Relaxed structures: I4/mmm Ba2ZrO4(001) on Fm-3m Tl2PtCl6(100)

5 cells of Ba2ZrO4(001) on 2 of Tl2PtCl6(100), with [120] along [001]; the film is strained by +3.7% and +3.7% in the plane and −2.1% along its normal. The learned potential PET-MAD placed the film on the substrate, for up to three pairs of terminations. DFT then relaxed up to 6 Å on each side of the interface, with the rest of the substrate held and the rest of the film rigid, and the same atoms of each slab alone.

The interface (30 Ba, 48 Cl, 60 O, 8 Pt, 16 Tl and 15 Zr atoms), relaxed in r2SCAN+rVV10:
177
Lattice="6.8572 6.8572 0 -6.8572 6.8572 0 0 0 53.76" pbc="T T F"
Cl 3.421 3.421 7.38
Cl 3.421 10.279 7.38
Tl -3.443 6.856 7.707
Tl 3.414 6.856 7.707
Cl -1.795 5.084 9.733
Cl 1.772 5.069 9.737
Cl 5.062 5.084 9.733
Cl -5.073 8.622 9.742
Cl -1.784 8.629 9.729
Cl 1.784 8.622 9.742
Cl 5.074 8.629 9.729
Pt -3.432 10.28 9.716
Pt 3.425 10.28 9.716
Cl 1.772 11.927 9.737
Cl -3.426 10.281 12.056
Cl 3.431 10.281 12.056
Tl 0.006 3.426 12.161
Tl -3.426 6.853 12.229
Tl 3.431 6.853 12.229
Tl 0.006 10.283 12.161
Cl -0.002 6.856 12.306
Cl 6.855 6.856 12.306
Pt 0 0 14.642
Cl -1.646 1.646 14.642
Cl 1.646 1.646 14.642
Cl -5.212 5.212 14.642
Cl -1.646 5.212 14.642
Cl 1.646 5.212 14.642
Cl 5.212 5.212 14.642
Pt 0 6.857 14.642
Cl -1.646 8.503 14.642
Cl 1.646 8.503 14.642
Cl 0 0 16.969
Cl 0 6.857 16.969
Tl 0 3.429 17.066
Tl -3.429 6.857 17.066
Tl 3.429 6.857 17.066
Tl 0 10.286 17.066
Cl -3.429 3.429 17.163
Cl 3.429 3.429 17.163
Cl -1.783 1.783 19.491
Cl 1.783 1.783 19.491
Pt -3.429 3.429 19.491
Pt 3.429 3.429 19.491
Cl -5.074 5.074 19.491
Cl -1.783 5.074 19.491
Cl 1.783 5.074 19.491
Cl 5.074 5.074 19.491
Cl -1.783 8.64 19.491
Cl 1.783 8.64 19.491
Cl -3.427 3.44 21.82
Cl -3.432 10.267 21.819
Tl 3.354 6.883 21.93
Tl 0.004 10.233 21.858
Tl -0.012 3.483 21.998
Tl -3.381 6.831 21.981
Cl -0.09 6.841 22.091
Cl -6.797 6.898 22.056
Cl 5.156 5.221 24.24
Cl 1.677 5.218 24.318
Cl 1.632 8.534 24.311
Cl 5.198 8.503 24.345
Pt 0.021 6.848 24.427
Pt 6.823 6.845 24.363
Cl 1.612 12.046 24.39
Cl -1.607 5.188 24.518
Cl -5.196 8.438 24.465
Cl -1.675 8.459 24.466
Tl -0.214 10.486 26.27
Cl 0.268 6.844 26.748
Cl 6.665 6.754 26.717
Tl 0.26 2.958 26.802
O 0.867 2.179 29.022
O -3.372 3.462 29.101
Ba 4.337 7.728 29.138
O -0.953 11.321 29.094
Ba 3.277 3.68 29.246
Ba -1.129 5.114 29.213
O 2.169 6.186 29.174
Ba -4.848 6.498 29.182
O -2.27 7.518 29.206
Ba 0.365 8.985 29.322
O 6.715 6.943 30.93
Zr 0.481 2.206 31.106
O -1.495 2.821 31.094
O -0.148 6.943 31.133
O 2.539 8.33 31.116
Zr 3.216 10.412 31.107
O 1.225 11.054 31.071
Zr -0.844 11.809 31.085
O 1.203 4.21 31.188
O -2.948 5.565 31.171
O 4.009 5.569 31.182
Zr 1.846 6.272 31.162
Zr -2.279 7.705 31.237
O -4.268 8.328 31.23
O -1.543 9.656 31.282
Ba 4.611 7.679 33.034
Ba 3.236 3.616 33.058
Ba -0.942 4.905 33.057
Ba -5.033 6.295 33.051
Ba 0.53 9.068 33.07
O 0.504 2.031 33.177
O 2.035 6.234 33.246
O 3.338 10.29 33.217
O -0.702 11.756 33.191
O -2.149 7.45 33.289
O 3.266 3.528 35.621
O -0.848 4.899 35.621
O -4.962 6.271 35.621
O 4.638 7.642 35.621
O 0.523 9.014 35.621
Ba 0.52 2.157 35.792
Ba 1.891 6.271 35.792
Ba -2.223 7.642 35.792
Ba 3.263 10.385 35.792
Ba -0.852 11.757 35.792
O -1.537 2.844 37.706
Zr 3.264 3.528 37.708
O 1.206 4.21 37.708
Zr -0.85 4.9 37.708
O -2.908 5.581 37.708
O 3.949 5.587 37.706
Zr -4.965 6.271 37.708
O -0.165 6.958 37.706
O 6.692 6.952 37.708
Zr 4.635 7.643 37.708
O -4.28 8.33 37.706
O 2.578 8.324 37.708
Zr 0.521 9.014 37.708
O -1.537 9.695 37.708
O 1.206 11.073 37.706
Ba 0.52 2.157 39.623
Ba 1.892 6.271 39.623
Ba -2.223 7.643 39.623
Ba 3.263 10.386 39.623
Ba -0.851 11.757 39.623
O 3.266 3.529 39.795
O -0.849 4.901 39.795
O -4.963 6.272 39.795
O 4.637 7.644 39.795
O 0.523 9.015 39.795
O 0.513 2.163 42.173
O 1.885 6.278 42.173
O -2.23 7.649 42.173
O 3.256 10.392 42.173
O -0.858 11.764 42.173
Ba 3.262 3.53 42.35
Ba -0.852 4.901 42.35
Ba -4.966 6.273 42.35
Ba 4.634 7.644 42.35
Ba 0.52 9.016 42.35
Zr 0.525 2.162 44.3
O -1.542 2.844 44.297
O 1.206 4.216 44.296
O -2.909 5.587 44.296
O 3.944 5.587 44.297
Zr 1.896 6.276 44.3
O -0.17 6.958 44.297
O 6.691 6.959 44.296
Zr -2.218 7.648 44.3
O -4.284 8.33 44.297
O 2.577 8.33 44.296
O -1.537 9.702 44.296
Zr 3.268 10.391 44.3
O 1.201 11.073 44.297
Zr -0.847 11.762 44.3
Ba 3.27 3.535 46.158
Ba -0.844 4.906 46.158
Ba -4.958 6.278 46.158
Ba 4.642 7.649 46.158
Ba 0.527 9.02 46.158
O 0.504 2.158 46.325
O 1.876 6.273 46.325
O -2.239 7.644 46.325
O 3.247 10.387 46.325
O -0.867 11.758 46.325

The strained slab of I4/mmm Ba2ZrO4(001) alone (30 Ba, 60 O and 15 Zr atoms), relaxed in r2SCAN+rVV10:
105
Lattice="6.8572 6.8572 0 -6.8572 6.8572 0 0 0 30.24" pbc="T T F"
O 0.782 2.043 6.52
O -3.341 3.427 6.519
O 2.156 6.165 6.518
O -1.979 7.54 6.52
O -0.601 11.65 6.522
Ba 3.061 3.569 6.652
Ba -1.065 4.946 6.651
Ba -5.171 6.317 6.653
Ba 4.427 7.684 6.651
Ba 0.31 9.062 6.653
Zr 0.472 2.148 8.534
O -1.489 2.802 8.547
O 1.205 4.191 8.522
O -2.91 5.563 8.53
Zr 1.843 6.262 8.532
O -0.118 6.917 8.543
O 6.69 6.934 8.529
Zr -2.272 7.634 8.537
O 2.576 8.306 8.525
O -1.539 9.678 8.529
Zr 3.214 10.376 8.535
Zr -0.9 11.749 8.538
O 3.997 5.546 8.557
O -4.232 8.288 8.559
O 1.254 11.03 8.551
Ba 3.204 3.521 10.463
Ba -0.904 4.89 10.463
Ba -5.024 6.26 10.463
Ba 4.578 7.638 10.462
Ba 0.463 9.001 10.463
O 0.663 2.095 10.626
O -3.443 3.456 10.626
O 2.031 6.202 10.624
O -2.066 7.573 10.627
O -0.699 11.689 10.628
O 3.275 3.498 13.024
O -0.839 4.869 13.024
O -4.953 6.241 13.024
O 4.647 7.612 13.024
O 0.532 8.983 13.024
Ba 0.529 2.126 13.195
Ba 1.9 6.241 13.195
Ba -2.214 7.612 13.195
Ba 3.272 10.355 13.195
Ba -0.843 11.727 13.195
O -1.528 2.814 15.109
Zr 3.273 3.498 15.111
O 1.215 4.179 15.111
Zr -0.842 4.87 15.111
O -2.899 5.551 15.111
O 3.958 5.557 15.109
Zr -4.956 6.241 15.111
O -0.156 6.928 15.109
O 6.701 6.922 15.111
Zr 4.644 7.612 15.111
O -4.271 8.3 15.109
O 2.587 8.294 15.111
Zr 0.53 8.984 15.111
O -1.528 9.665 15.111
O 1.215 11.042 15.109
Ba 0.529 2.127 17.026
Ba 1.901 6.241 17.026
Ba -2.214 7.613 17.026
Ba 3.272 10.356 17.026
Ba -0.842 11.727 17.026
O 3.275 3.499 17.198
O -0.84 4.871 17.198
O -4.954 6.242 17.198
O 4.646 7.614 17.198
O 0.532 8.985 17.198
O 0.522 2.133 19.576
O 1.894 6.248 19.576
O -2.221 7.619 19.576
O 3.265 10.362 19.576
O -0.849 11.733 19.576
Ba 3.271 3.5 19.753
Ba -0.843 4.871 19.753
Ba -4.957 6.243 19.753
Ba 4.643 7.614 19.753
Ba 0.528 8.985 19.753
Zr 0.533 2.132 21.703
O -1.533 2.814 21.7
O 1.214 4.186 21.699
O -2.9 5.557 21.699
O 3.953 5.557 21.7
Zr 1.905 6.246 21.703
O -0.161 6.928 21.7
O 6.7 6.928 21.699
Zr -2.209 7.618 21.703
O -4.276 8.3 21.7
O 2.586 8.3 21.699
O -1.528 9.671 21.699
Zr 3.276 10.361 21.703
O 1.21 11.043 21.7
Zr -0.838 11.732 21.703
Ba 3.279 3.504 23.561
Ba -0.835 4.876 23.561
Ba -4.95 6.247 23.561
Ba 4.651 7.619 23.561
Ba 0.536 8.99 23.561
O 0.513 2.128 23.728
O 1.884 6.243 23.728
O -2.23 7.614 23.728
O 3.256 10.357 23.728
O -0.859 11.728 23.728
